Relaxed structures: F-43m CdTe(110) on Pnma CaTiO3(001)

3 cells of CdTe(110) on 2 of CaTiO3(001), with [1-1-2] along [010]; the film is strained by −3.7% and −4.7% in the plane and +4.4% along its normal. The learned potential PET-MAD placed the film on the substrate, for up to three pairs of terminations. DFT then relaxed up to 6 Å on each side of the interface, with the rest of the substrate held and the rest of the film rigid, and the same atoms of each slab alone.

The strained slab of F-43m CdTe(110) alone (30 Cd and 30 Te atoms), relaxed in r2SCAN+rVV10:
60
Lattice="0 7.62 0 -10.8882 0 0 0 0 35.84" pbc="T T F"
Te -7.483 2.175 6.832
Te -3.854 4.715 6.832
Te -0.224 7.255 6.832
Cd -4.877 2.311 7.686
Cd -1.248 4.852 7.687
Cd -8.506 7.391 7.685
Cd -0.897 0.567 9.383
Cd -8.156 3.107 9.383
Cd -4.528 5.646 9.383
Te -3.697 0.696 9.564
Te -0.067 3.237 9.564
Te -7.326 5.777 9.564
Cd -4.597 1.923 11.894
Te -7.375 2.03 11.895
Cd -0.968 4.463 11.894
Te -3.746 4.57 11.895
Cd -8.227 7.003 11.894
Te -0.117 7.11 11.895
Cd -0.968 0.653 14.304
Te -3.746 0.76 14.304
Cd -8.227 3.193 14.304
Te -0.117 3.3 14.304
Cd -4.597 5.733 14.304
Te -7.375 5.84 14.304
Cd -4.597 1.923 16.714
Te -7.375 2.03 16.714
Cd -0.968 4.463 16.714
Te -3.746 4.57 16.714
Cd -8.227 7.003 16.714
Te -0.117 7.11 16.714
Cd -0.968 0.653 19.124
Te -3.746 0.76 19.124
Cd -8.227 3.193 19.124
Te -0.117 3.3 19.124
Cd -4.597 5.733 19.124
Te -7.375 5.84 19.124
Cd -4.597 1.923 21.534
Te -7.375 2.03 21.534
Cd -0.968 4.463 21.534
Te -3.746 4.57 21.534
Cd -8.227 7.003 21.534
Te -0.117 7.11 21.534
Cd -0.968 0.653 23.944
Te -3.746 0.76 23.944
Cd -8.227 3.193 23.944
Te -0.117 3.3 23.944
Cd -4.597 5.733 23.944
Te -7.375 5.84 23.944
Te -7.318 1.97 26.274
Te -3.688 4.51 26.274
Te -0.059 7.05 26.274
Cd -4.52 1.84 26.458
Cd -0.89 4.38 26.458
Cd -8.149 6.92 26.458
Cd -1.244 1.035 28.154
Cd -8.502 3.575 28.154
Cd -4.873 6.115 28.154
Te -3.848 0.899 29.008
Te -0.218 3.439 29.008
Te -7.477 5.979 29.008
